Relaxed structures from a DFT study of a C dangling bond (backed by three Si) near the interface of SiO2 on the polar faces of 4H-SiC

They can include metastable forms and reference structures, such as a clean host or a free molecule. Learned potentials proposed many of the starting structures, and made any amorphous part.

A reaction's end (C91H9O64Si120, net moment 1 μB), relaxed in r2SCAN:
284
Lattice="11.0972 0 0 -0.4268 11.089 0 -0.8096 0.6209 25.9901" pbc="T T T"
C 4.051 4.63 0.492
C 4.928 1.633 0.636
C 3.168 7.617 0.622
C 0.973 5.295 0.725
C 6.157 6.855 0.686
C 8.274 9.018 0.695
C 10.847 0.112 0.762
C 7.959 0.982 0.753
C 1.879 2.375 0.751
C 9.986 3.048 0.779
C 7.074 3.855 0.767
C 9.186 6.054 0.809
C 0.181 8.284 0.795
C 5.303 9.803 0.786
C 2.314 10.556 0.752
Si 3.619 2.889 1.227
Si 2.749 5.848 1.172
Si 6.597 2.134 1.347
Si 5.742 5.115 1.256
Si 7.859 7.311 1.34
Si 4.873 8.075 1.329
Si 1.893 8.814 1.336
Si 7.032 10.294 1.299
Si 1.453 0.654 1.374
Si 0.592 3.569 1.368
Si 8.761 4.317 1.433
Si -0.224 6.58 1.429
Si 9.983 9.498 1.367
Si 4.031 11.034 1.351
Si 9.625 1.354 1.495
C 2.757 5.832 3.122
C 6.605 2.13 3.233
C 3.624 2.887 3.155
C 5.747 5.086 3.166
C 7.88 7.305 3.227
C 4.883 8.056 3.213
C 1.908 8.796 3.226
C 7.036 10.288 3.207
C 4.039 11.025 3.234
C 1.472 0.659 3.257
C 9.608 1.379 3.334
C 0.62 3.599 3.254
C 8.748 4.348 3.29
C -0.216 6.562 3.285
C 10.002 9.512 3.253
Si 5.317 3.368 3.831
Si 2.343 4.113 3.814
Si 4.458 6.322 3.81
Si 1.502 7.064 3.848
Si 6.596 8.553 3.84
Si 6.174 0.41 3.864
Si 3.188 1.167 3.852
Si 0.214 1.886 3.92
Si 8.308 2.618 3.896
Si 10.458 4.836 3.9
Si 7.446 5.583 3.853
Si 9.587 7.795 3.884
Si 3.61 9.295 3.86
Si 0.621 10.017 3.876
Si 8.731 10.74 3.9
C 5.319 3.37 5.736
C 2.348 4.114 5.729
C 7.445 5.586 5.745
C 4.462 6.328 5.719
C 1.499 7.064 5.745
C 6.595 8.552 5.738
C 6.174 0.406 5.756
C 3.189 1.163 5.756
C 0.206 1.889 5.796
C 8.301 2.621 5.775
C 10.452 4.841 5.776
C 9.589 7.798 5.769
C 3.613 9.293 5.756
C 0.626 10.02 5.772
C 8.729 10.745 5.781
Si 1.486 0.66 6.404
Si 9.585 1.386 6.39
Si 6.59 2.127 6.38
Si 3.618 2.883 6.383
Si 0.646 3.619 6.385
Si 8.733 4.352 6.375
Si 5.735 5.099 6.36
Si 2.768 5.833 6.378
Si -0.21 6.571 6.375
Si 7.87 7.317 6.366
Si 4.889 8.054 6.369
Si 1.912 8.789 6.389
Si 10.015 9.522 6.401
Si 7.02 10.267 6.397
Si 4.041 11.016 6.391
C 5.731 5.104 8.245
C 7.867 7.326 8.242
C 1.484 0.664 8.294
C 9.582 1.385 8.263
C 6.585 2.121 8.263
C 3.618 2.879 8.285
C 0.65 3.622 8.263
C 8.736 4.352 8.253
C 2.764 5.835 8.279
C -0.208 6.577 8.251
C 4.89 8.056 8.266
C 1.911 8.791 8.281
C 10.016 9.529 8.286
C 7.019 10.273 8.29
C 4.038 11.014 8.288
Si 6.997 3.852 8.843
Si 9.167 6.109 8.834
Si 7.878 0.912 8.921
Si 4.887 1.646 8.943
Si 1.915 2.395 8.928
Si 10.044 3.101 8.857
Si 4.038 4.603 8.92
Si 1.058 5.341 8.915
Si 6.168 6.825 8.893
Si 3.193 7.56 8.919
Si 0.203 8.296 8.908
Si 8.301 9.04 8.91
Si 5.313 9.777 8.925
Si 2.336 10.517 8.92
Si -0.659 11.261 8.914
C 10.054 3.092 10.719
C 6.988 3.845 10.695
C 9.166 6.116 10.684
C 7.881 0.919 10.832
C 1.911 2.406 10.836
C 4.041 4.606 10.829
C 1.055 5.34 10.826
C 6.169 6.826 10.792
C 3.196 7.564 10.827
C 0.197 8.292 10.799
C 8.299 9.042 10.806
C 5.313 9.78 10.831
C 2.33 10.521 10.81
C -0.664 11.271 10.806
C 4.883 1.647 10.873
Si 8.735 4.351 11.114
Si 1.475 0.672 11.419
Si 5.774 5.089 11.399
Si -0.254 6.559 11.409
Si 7.885 7.296 11.4
Si 1.9 8.796 11.43
Si 10.017 9.54 11.408
Si 9.59 1.423 11.461
Si 6.609 2.161 11.46
Si 3.604 2.898 11.507
Si 0.607 3.619 11.465
Si 2.767 5.841 11.463
Si 4.904 8.057 11.472
Si 7.023 10.276 11.45
Si 4.025 10.995 11.487
C 8.741 4.337 12.839
C 1.479 0.676 13.276
C 5.817 5.079 13.281
C -0.283 6.533 13.313
C 7.902 7.27 13.299
C 1.881 8.795 13.306
C 10.018 9.557 13.279
C 7.022 10.278 13.34
C 9.586 1.451 13.441
C 6.621 2.175 13.395
C 0.567 3.625 13.419
C 2.785 5.857 13.369
C 4.921 8.054 13.416
C 4.022 10.979 13.41
C 3.585 2.919 13.471
Si 7.638 5.436 13.814
Si 8.357 2.877 13.897
Si 10.197 4.791 13.867
Si 4.555 6.298 13.934
Si 1.423 7.071 13.91
Si 9.597 7.814 13.866
Si 0.62 10.044 13.9
Si 8.731 10.777 13.943
Si 6.17 0.426 13.977
Si 3.166 1.146 13.973
Si 0.227 1.873 14.003
Si 5.349 3.412 13.975
Si 6.663 8.526 13.978
Si 3.559 9.215 14.045
Si 2.249 4.194 14.053
C 8.721 4.405 15.165
H 1.265 7.146 15.357
O 9.537 7.951 15.498
O 0.673 10.215 15.547
O 6.056 0.433 15.594
O 2.96 1.029 15.605
O 5.51 3.626 15.608
O 4.788 6.166 15.565
O 6.987 8.569 15.613
O 8.735 10.525 15.577
O 0.429 1.664 15.666
O 1.994 4.485 15.669
O 3.332 8.945 15.665
Si 8.485 9.015 16.147
Si 1.532 0.551 16.233
H 8.701 4.446 16.251
Si 5.183 4.916 16.533
H 10.393 1.756 17.113
Si 2.396 5.138 17.107
O 2.445 6.754 17.109
Si 3.077 8.253 17.127
Si 6.212 0.761 17.154
O 7.44 1.796 17.319
O 3.876 4.571 17.422
O 4.875 1.48 17.741
O 6.272 5.293 17.661
O 8.749 8.974 17.716
O 1.649 0.429 17.834
O 4.535 8.192 17.812
O 6.063 10.424 17.888
O 10.003 1.537 17.971
O 2.082 9.114 18.072
O 1.489 4.586 18.327
Si 8.593 2.166 18.392
O 8.713 3.788 18.521
O 8.944 6.496 18.701
Si 5.57 9.082 18.661
Si 1.472 10.337 18.945
Si 8.386 8.001 18.951
Si 4.549 2.233 19.144
O 6.774 8.082 19.064
O 2.986 2.614 19.289
Si 5.877 5.057 19.257
O 5.482 3.502 19.42
Si 8.697 5.091 19.487
O 0.055 10.031 19.647
Si 1.873 3.716 19.656
H 4.827 5.953 19.729
O 8.134 1.471 19.783
O 4.85 9.566 20.012
O 7.222 5.252 20.14
O 0.52 3.013 20.205
O 2.498 10.684 20.171
O 4.97 1.176 20.282
O 9.048 8.596 20.286
O 9.794 4.885 20.647
Si 4.047 10.787 20.679
Si 10.085 9.713 20.818
O 2.428 4.683 20.866
Si 8.656 1.183 21.28
Si -0.525 3.62 21.303
O 9.241 11.004 21.301
O 9.513 2.49 21.724
O 1.036 6.736 21.728
O -0.233 9.063 22.081
O 7.344 0.937 22.22
Si 1.638 5.288 22.153
O 4.482 10.721 22.239
H 6.552 3.771 22.417
O 0.413 4.25 22.49
Si 0.188 7.667 22.75
Si 5.614 11.542 23.078
O 9.968 6.825 23.206
O 2.518 5.577 23.485
O 5.26 1.615 23.862
O 8.935 4.448 24.032
O 1.138 7.926 24.041
O 4.016 3.707 24.187
O 9.774 2.082 24.314
O 5.056 5.996 24.304
O 3.929 8.185 24.258
O 6.687 8.233 24.28
O 2.373 10.116 24.333
O 8.69 10.402 24.325
O 6.119 10.612 24.285
O -0.021 11.26 24.339
O 2.631 1.567 24.354
Si 9.621 5.868 24.458
Si 3.623 5.185 24.596
Si 4.069 2.217 24.744
H 6.248 4.932 24.769
Si 5.314 7.536 24.816
Si 2.432 8.564 24.763
Si 7.309 9.681 24.829
Si 1.482 11.32 24.898
Si 9.603 11.67 24.881
Si 8.728 3.142 25.03
O -0.063 5.676 25.281
O 7.598 1.876 25.354
O 6.638 4.248 25.352
O 8.555 6.721 25.352
H 0.984 3.001 25.646
H -0.648 8.861 25.69
H 4.478 10.44 25.684

A reaction's end (C91H9O64Si120, net moment 1 μB), relaxed in r2SCAN:
284
Lattice="11.0972 0 0 -0.4268 11.089 0 -0.8096 0.6209 25.9901" pbc="T T T"
C 4.054 4.632 0.501
C 4.923 1.631 0.643
C 3.169 7.629 0.622
C 7.95 1.046 0.727
C 0.975 5.308 0.727
C 6.152 6.869 0.699
C 8.272 9.027 0.698
C 10.844 0.115 0.753
C 1.879 2.384 0.751
C 10.002 3.053 0.758
C 9.186 6.075 0.801
C 0.18 8.293 0.797
C 5.297 9.818 0.778
C 2.309 10.563 0.75
C 7.014 3.895 0.918
Si 3.618 2.896 1.232
Si 2.751 5.858 1.17
Si 6.584 2.162 1.345
Si 5.721 5.143 1.289
Si 7.851 7.322 1.347
Si 4.872 8.09 1.33
Si 1.891 8.821 1.336
Si 7.028 10.322 1.26
Si 1.45 0.663 1.371
Si 0.595 3.581 1.367
Si 8.745 4.324 1.367
Si -0.226 6.59 1.432
Si 9.979 9.502 1.369
Si 4.025 11.041 1.358
Si 9.626 1.371 1.476
C 2.748 5.847 3.123
C 6.585 2.148 3.24
C 3.615 2.899 3.158
C 0.613 3.611 3.25
C 5.72 5.117 3.2
C 7.872 7.32 3.229
C 4.873 8.075 3.214
C 1.901 8.808 3.226
C 7.029 10.313 3.184
C 4.028 11.037 3.237
C 1.463 0.671 3.252
C 9.596 1.391 3.315
C 8.736 4.361 3.255
C -0.223 6.575 3.285
C 9.996 9.523 3.252
Si 5.304 3.388 3.84
Si 2.335 4.127 3.814
Si 7.435 5.596 3.848
Si 4.442 6.347 3.825
Si 1.494 7.075 3.848
Si 6.588 8.573 3.831
Si 6.165 0.426 3.859
Si 3.178 1.18 3.852
Si 0.203 1.898 3.91
Si 8.294 2.635 3.88
Si 10.445 4.847 3.886
Si 9.578 7.807 3.883
Si 3.601 9.309 3.862
Si 0.614 10.029 3.874
Si 8.722 10.754 3.889
C 5.308 3.383 5.741
C 2.339 4.127 5.728
C 7.439 5.597 5.742
C 4.45 6.346 5.729
C 1.49 7.076 5.744
C 6.587 8.567 5.732
C 6.166 0.417 5.752
C 3.18 1.175 5.755
C 0.197 1.899 5.787
C 8.294 2.634 5.763
C 10.44 4.852 5.766
C 9.581 7.81 5.766
C 3.604 9.306 5.757
C 0.618 10.032 5.77
C 8.721 10.758 5.772
Si 1.477 0.671 6.4
Si 9.575 1.398 6.382
Si 6.583 2.139 6.374
Si 3.609 2.895 6.384
Si 0.636 3.63 6.378
Si 8.725 4.363 6.37
Si 5.727 5.113 6.359
Si 2.759 5.846 6.381
Si -0.219 6.581 6.37
Si 7.862 7.329 6.361
Si 4.882 8.07 6.37
Si 1.904 8.8 6.388
Si 10.007 9.534 6.396
Si 7.013 10.279 6.393
Si 4.033 11.028 6.389
C 8.729 4.361 8.248
C 5.725 5.115 8.244
C -0.215 6.585 8.247
C 7.86 7.335 8.238
C 1.476 0.674 8.29
C 9.575 1.395 8.256
C 6.58 2.13 8.259
C 3.611 2.889 8.284
C 0.642 3.631 8.258
C 2.757 5.845 8.28
C 4.885 8.067 8.266
C 1.905 8.8 8.279
C 10.009 9.539 8.281
C 7.013 10.283 8.286
C 4.032 11.024 8.286
Si 6.991 3.861 8.84
Si 9.16 6.117 8.83
Si 7.872 0.921 8.917
Si 4.881 1.655 8.939
Si 1.907 2.405 8.926
Si 10.037 3.11 8.853
Si 4.032 4.612 8.919
Si 1.05 5.349 8.913
Si 6.162 6.834 8.891
Si 3.186 7.569 8.918
Si 0.196 8.304 8.903
Si 8.295 9.049 8.905
Si 5.307 9.788 8.923
Si 2.329 10.526 8.917
Si -0.666 11.27 8.91
C 10.05 3.098 10.715
C 6.984 3.851 10.692
C 9.16 6.122 10.68
C 7.877 0.925 10.829
C 1.906 2.412 10.833
C 4.036 4.613 10.827
C 1.05 5.346 10.824
C 6.165 6.833 10.789
C 3.191 7.571 10.825
C 0.192 8.299 10.795
C 8.295 9.048 10.801
C 5.308 9.787 10.828
C 2.325 10.527 10.806
C -0.67 11.277 10.803
C 4.879 1.654 10.87
Si 8.731 4.357 11.111
Si 1.47 0.678 11.416
Si 5.77 5.095 11.396
Si -0.259 6.564 11.405
Si 7.88 7.302 11.396
Si 1.895 8.802 11.425
Si 10.012 9.546 11.404
Si 7.019 10.282 11.447
Si 9.586 1.429 11.459
Si 6.604 2.167 11.457
Si 3.6 2.904 11.504
Si 0.602 3.625 11.463
Si 2.763 5.847 11.461
Si 4.9 8.063 11.468
Si 4.02 11.001 11.483
C 8.738 4.341 12.836
C 1.476 0.68 13.274
C 5.814 5.082 13.278
C -0.286 6.537 13.308
C 7.9 7.273 13.294
C 1.877 8.799 13.301
C 10.016 9.561 13.275
C 7.02 10.281 13.336
C 9.583 1.455 13.44
C 6.619 2.178 13.391
C 0.564 3.628 13.419
C 2.782 5.861 13.369
C 4.919 8.057 13.412
C 4.019 10.982 13.405
C 3.582 2.923 13.468
Si 7.635 5.441 13.81
Si 8.354 2.881 13.894
Si 10.194 4.796 13.864
Si 4.553 6.301 13.931
Si 1.42 7.076 13.907
Si 9.595 7.818 13.86
Si 0.618 10.048 13.896
Si 8.728 10.78 13.942
Si 6.168 0.428 13.972
Si 3.163 1.149 13.969
Si 0.225 1.876 14.003
Si 5.347 3.414 13.971
Si 6.661 8.529 13.974
Si 3.557 9.218 14.038
Si 2.247 4.197 14.053
C 8.717 4.41 15.161
H 1.259 7.15 15.354
O 9.537 7.95 15.492
O 0.674 10.216 15.544
O 6.054 0.428 15.588
O 2.961 1.032 15.601
O 5.51 3.625 15.605
O 4.791 6.166 15.562
O 6.987 8.566 15.608
O 8.733 10.523 15.576
O 0.43 1.663 15.666
O 1.997 4.477 15.672
O 3.333 8.94 15.656
Si 8.485 9.011 16.144
Si 1.535 0.549 16.232
H 8.697 4.45 16.247
Si 5.188 4.917 16.529
H 10.394 1.743 17.106
Si 2.402 5.13 17.11
O 2.442 6.747 17.103
Si 3.09 8.239 17.114
Si 6.222 0.735 17.151
O 7.443 1.778 17.317
O 3.885 4.572 17.422
O 6.281 5.288 17.657
O 8.756 8.958 17.712
O 4.881 1.427 17.759
O 4.555 8.161 17.781
O 1.233 11.508 17.832
O 6.093 10.391 17.864
O 10.008 1.52 17.965
O 2.11 9.108 18.066
O 1.506 4.577 18.339
Si 8.597 2.144 18.392
O 8.717 3.769 18.515
Si 5.584 9.055 18.636
O 8.956 6.475 18.7
Si 8.397 7.982 18.946
Si 1.487 10.323 18.938
O 6.784 8.056 19.057
Si 4.564 2.199 19.154
Si 5.885 5.026 19.247
O 3.002 2.595 19.285
O 5.506 3.468 19.389
Si 8.709 5.069 19.48
O 0.067 9.999 19.623
Si 1.889 3.693 19.66
H 4.833 5.911 19.738
O 8.143 1.451 19.782
O 4.843 9.544 19.97
O 7.231 5.232 20.137
O 0.53 2.991 20.198
O 2.502 10.665 20.175
O 4.971 1.153 20.308
O 9.059 8.575 20.282
O 9.794 4.854 20.652
Si 4.057 10.752 20.676
Si -0.992 9.69 20.803
O 2.446 4.637 20.886
Si 8.662 1.15 21.279
Si -0.517 3.587 21.299
O 9.276 10.988 21.286
O 9.525 2.457 21.726
O 1.074 6.691 21.753
H 6.949 4.399 22.144
O -0.197 9.034 22.055
O 7.366 0.818 22.202
Si 1.659 5.236 22.179
O 4.516 10.633 22.225
O 0.412 4.212 22.496
O 6.671 3.591 22.586
Si 0.219 7.647 22.743
H 5.863 3.821 23.058
Si 5.621 11.493 23.064
O 9.986 6.817 23.193
O 2.546 5.484 23.513
O 5.186 1.517 23.833
O 1.162 7.922 24.035
O 8.881 4.495 24.096
O 4.156 3.693 24.224
O 9.704 2.026 24.308
O 5.092 5.981 24.326
O 3.942 8.181 24.265
O 6.683 8.234 24.278
O 2.385 10.129 24.334
O 8.71 10.366 24.33
O 6.152 10.64 24.323
O -0.011 11.262 24.323
O 2.603 1.605 24.371
Si 9.623 5.905 24.47
Si 3.69 5.165 24.619
Si 4.073 2.191 24.753
Si 5.324 7.511 24.823
Si 2.449 8.572 24.763
Si 7.318 9.663 24.835
Si 1.488 11.331 24.898
Si 9.616 11.633 24.878
Si 8.744 3.144 25.009
O 7.38 2.183 25.32
O -0.062 5.692 25.282
O 8.587 6.803 25.35
H 0.99 3.014 25.645
H -0.65 8.865 25.692
H 4.454 10.45 25.676

A reaction's end (C91H9O64Si120, net moment 1 μB), relaxed in r2SCAN:
284
Lattice="11.0972 0 0 -0.4268 11.089 0 -0.8096 0.6209 25.9901" pbc="T T T"
C 4.048 4.633 0.496
C 4.917 1.619 0.634
C 3.168 7.624 0.622
C 10.834 0.123 0.738
C 1.865 2.382 0.729
C 9.947 3.051 0.686
C 0.992 5.322 0.748
C 6.153 6.857 0.707
C 8.262 9.025 0.701
C 2.301 10.564 0.746
C 7.935 0.974 0.796
C 9.19 6.064 0.796
C 0.174 8.293 0.792
C 5.296 9.804 0.796
C 7.004 3.876 0.916
Si 3.606 2.895 1.219
Si 2.756 5.859 1.194
Si 0.56 3.579 1.32
Si 5.716 5.13 1.29
Si 7.856 7.314 1.342
Si 4.871 8.078 1.339
Si 1.886 8.819 1.33
Si 7.021 10.296 1.321
Si 1.437 0.664 1.361
Si 6.582 2.138 1.351
Si 8.736 4.314 1.356
Si -0.228 6.591 1.438
Si 9.974 9.51 1.36
Si 4.019 11.03 1.357
Si 9.612 1.378 1.459
C 3.608 2.895 3.147
C 2.752 5.846 3.135
C 1.457 0.67 3.245
C 6.578 2.14 3.245
C 0.599 3.609 3.222
C 8.728 4.355 3.25
C 5.715 5.11 3.201
C 7.871 7.313 3.228
C 4.871 8.067 3.222
C 1.897 8.806 3.222
C 9.991 9.524 3.246
C 7.021 10.293 3.22
C 4.023 11.032 3.236
C 9.597 1.395 3.31
C -0.229 6.576 3.288
Si 3.172 1.176 3.845
Si 5.298 3.383 3.837
Si 2.323 4.123 3.8
Si 7.433 5.589 3.846
Si 4.441 6.341 3.833
Si 1.49 7.074 3.848
Si 6.585 8.559 3.846
Si 6.158 0.418 3.867
Si 0.198 1.9 3.902
Si 8.292 2.63 3.877
Si 10.437 4.843 3.876
Si 9.574 7.807 3.882
Si 3.597 9.304 3.862
Si 0.609 10.029 3.868
Si 8.721 10.757 3.889
C 5.302 3.38 5.74
C 2.331 4.124 5.72
C 7.435 5.594 5.741
C 4.447 6.343 5.734
C 1.486 7.075 5.744
C 6.583 8.559 5.742
C 6.16 0.414 5.757
C 3.175 1.173 5.751
C 0.194 1.9 5.782
C 8.289 2.632 5.762
C 10.436 4.85 5.76
C 9.576 7.81 5.766
C 3.6 9.303 5.757
C 0.614 10.031 5.766
C 8.719 10.758 5.773
Si 1.473 0.671 6.395
Si 9.573 1.398 6.379
Si 6.578 2.138 6.373
Si 3.602 2.893 6.378
Si 0.631 3.629 6.373
Si 8.721 4.36 6.366
Si 5.723 5.11 6.359
Si 2.753 5.843 6.376
Si -0.224 6.579 6.366
Si 7.859 7.325 6.363
Si 4.877 8.066 6.374
Si 1.899 8.8 6.386
Si 10.003 9.534 6.394
Si 7.01 10.277 6.393
Si 4.027 11.026 6.388
C 8.725 4.361 8.247
C 5.721 5.114 8.244
C -0.22 6.585 8.245
C 7.857 7.334 8.24
C 1.472 0.674 8.287
C 9.571 1.396 8.255
C 6.575 2.131 8.258
C 3.606 2.889 8.28
C 0.637 3.632 8.255
C 2.752 5.844 8.277
C 4.88 8.067 8.268
C 1.9 8.801 8.278
C 10.005 9.539 8.28
C 7.009 10.283 8.286
C 4.027 11.024 8.286
Si 10.033 3.11 8.85
Si 6.987 3.861 8.839
Si 9.157 6.117 8.829
Si 7.869 0.922 8.914
Si 4.876 1.656 8.936
Si 1.903 2.405 8.921
Si 4.027 4.612 8.915
Si 1.046 5.35 8.909
Si 6.159 6.834 8.89
Si 3.181 7.569 8.916
Si 0.191 8.305 8.901
Si 8.291 9.049 8.904
Si 5.303 9.788 8.922
Si 2.324 10.527 8.914
Si -0.671 11.27 8.906
C 10.045 3.1 10.713
C 6.98 3.854 10.691
C 9.157 6.124 10.68
C 7.872 0.927 10.827
C 1.902 2.415 10.829
C 4.033 4.615 10.825
C 1.046 5.349 10.822
C 6.161 6.835 10.789
C 3.187 7.573 10.823
C 0.188 8.3 10.794
C 8.29 9.05 10.801
C 5.305 9.789 10.827
C 2.321 10.529 10.804
C -0.674 11.279 10.8
C 4.875 1.656 10.867
Si 8.727 4.359 11.11
Si 1.466 0.681 11.411
Si 5.766 5.097 11.395
Si -0.263 6.567 11.403
Si 7.877 7.304 11.395
Si 1.891 8.805 11.422
Si 10.008 9.548 11.402
Si 7.015 10.284 11.445
Si 9.581 1.431 11.455
Si 6.6 2.169 11.454
Si 3.596 2.907 11.499
Si 0.598 3.628 11.458
Si 2.759 5.849 11.458
Si 4.896 8.065 11.467
Si 4.017 11.004 11.479
C 8.734 4.344 12.835
C 1.472 0.684 13.269
C 5.81 5.086 13.278
C -0.29 6.54 13.308
C 7.896 7.277 13.295
C 1.874 8.803 13.299
C 10.011 9.565 13.274
C 7.016 10.285 13.336
C 9.579 1.458 13.437
C 6.615 2.182 13.39
C 0.561 3.633 13.413
C 2.779 5.866 13.366
C 4.914 8.06 13.412
C 4.016 10.987 13.402
C 3.579 2.928 13.463
Si 7.632 5.444 13.809
Si 8.351 2.885 13.892
Si 10.191 4.799 13.861
Si 4.55 6.305 13.932
Si 1.416 7.08 13.904
Si 9.591 7.822 13.861
Si 0.614 10.052 13.892
Si 8.725 10.784 13.94
Si 6.164 0.433 13.97
Si 3.16 1.155 13.961
Si 0.22 1.882 13.995
Si 5.342 3.418 13.969
Si 2.244 4.201 14.045
Si 6.656 8.533 13.973
Si 3.553 9.224 14.035
C 8.715 4.412 15.16
H 1.256 7.156 15.351
O 9.531 7.956 15.494
O 0.67 10.225 15.539
O 6.052 0.438 15.588
O 2.959 1.042 15.594
O 5.502 3.628 15.605
O 4.792 6.171 15.565
O 6.98 8.573 15.609
O 8.728 10.528 15.575
O 0.425 1.674 15.658
O 1.997 4.486 15.664
O 3.329 8.953 15.655
Si 8.478 9.017 16.143
Si 1.531 0.562 16.218
H 8.696 4.454 16.247
Si 5.183 4.918 16.53
Si 6.216 0.76 17.148
H 10.391 1.761 17.095
Si 2.395 5.143 17.098
O 2.443 6.759 17.098
Si 3.078 8.256 17.112
O 7.439 1.802 17.313
O 3.876 4.58 17.423
O 4.879 1.47 17.747
O 6.274 5.277 17.668
O 8.738 8.967 17.714
O 1.656 0.441 17.817
O 4.538 8.19 17.793
O 6.071 10.422 17.879
O 10.006 1.539 17.954
O 2.086 9.119 18.058
O 1.486 4.594 18.318
Si 8.596 2.159 18.386
O 8.715 3.78 18.542
Si 5.566 9.083 18.648
O 8.918 6.492 18.716
Si 1.461 10.341 18.918
Si 8.377 8.005 18.956
Si 4.533 2.224 19.142
O 6.766 8.088 19.076
O 2.968 2.599 19.256
Si 5.87 5.044 19.26
O 5.46 3.494 19.439
Si 8.691 5.086 19.502
Si 1.87 3.712 19.637
O 0.027 10.043 19.586
H 4.832 5.955 19.731
O 8.138 1.441 19.767
O 4.825 9.57 19.986
O 0.508 3.021 20.181
O 7.211 5.217 20.165
O 2.467 10.678 20.166
O 4.936 1.174 20.296
O 9.048 8.603 20.287
O 9.79 4.901 20.665
Si 4.016 10.776 20.666
O 2.458 4.654 20.849
Si -0.996 9.718 20.792
Si 8.663 1.17 21.267
Si -0.519 3.628 21.297
O 9.264 11.007 21.306
O 9.49 2.507 21.69
O 1.095 6.715 21.715
O -0.149 9.078 22.013
Si 1.684 5.262 22.147
O 7.331 0.903 22.188
O 4.457 10.683 22.226
O 0.449 4.232 22.469
Si 0.265 7.692 22.709
Si 5.608 11.481 23.047
H 7.22 4.161 23.075
O 10.032 6.907 23.203
O 2.578 5.51 23.475
H 6.375 2.9 23.725
O 5.269 1.619 23.798
O 7.17 3.484 23.759
O 9.199 4.508 24.037
O 1.222 7.955 23.983
O 9.635 2.009 24.232
O 4.133 3.694 24.225
O 2.635 1.573 24.329
O 5.105 5.976 24.328
O 3.973 8.195 24.272
O 6.708 8.214 24.299
O 8.693 10.363 24.324
O 6.116 10.593 24.273
O -0.025 11.29 24.321
O 2.403 10.139 24.35
Si 9.737 5.952 24.47
Si 3.691 5.175 24.611
Si 4.068 2.195 24.751
Si 5.34 7.503 24.836
Si 2.478 8.58 24.767
Si 7.308 9.663 24.84
Si 8.62 3.15 24.863
Si 1.477 11.328 24.894
Si 9.583 11.656 24.861
O 0.051 5.828 25.289
O 8.603 6.741 25.342
O 7.457 1.91 25.407
H 0.981 3 25.622
H -0.656 8.862 25.686
H 4.479 10.435 25.693
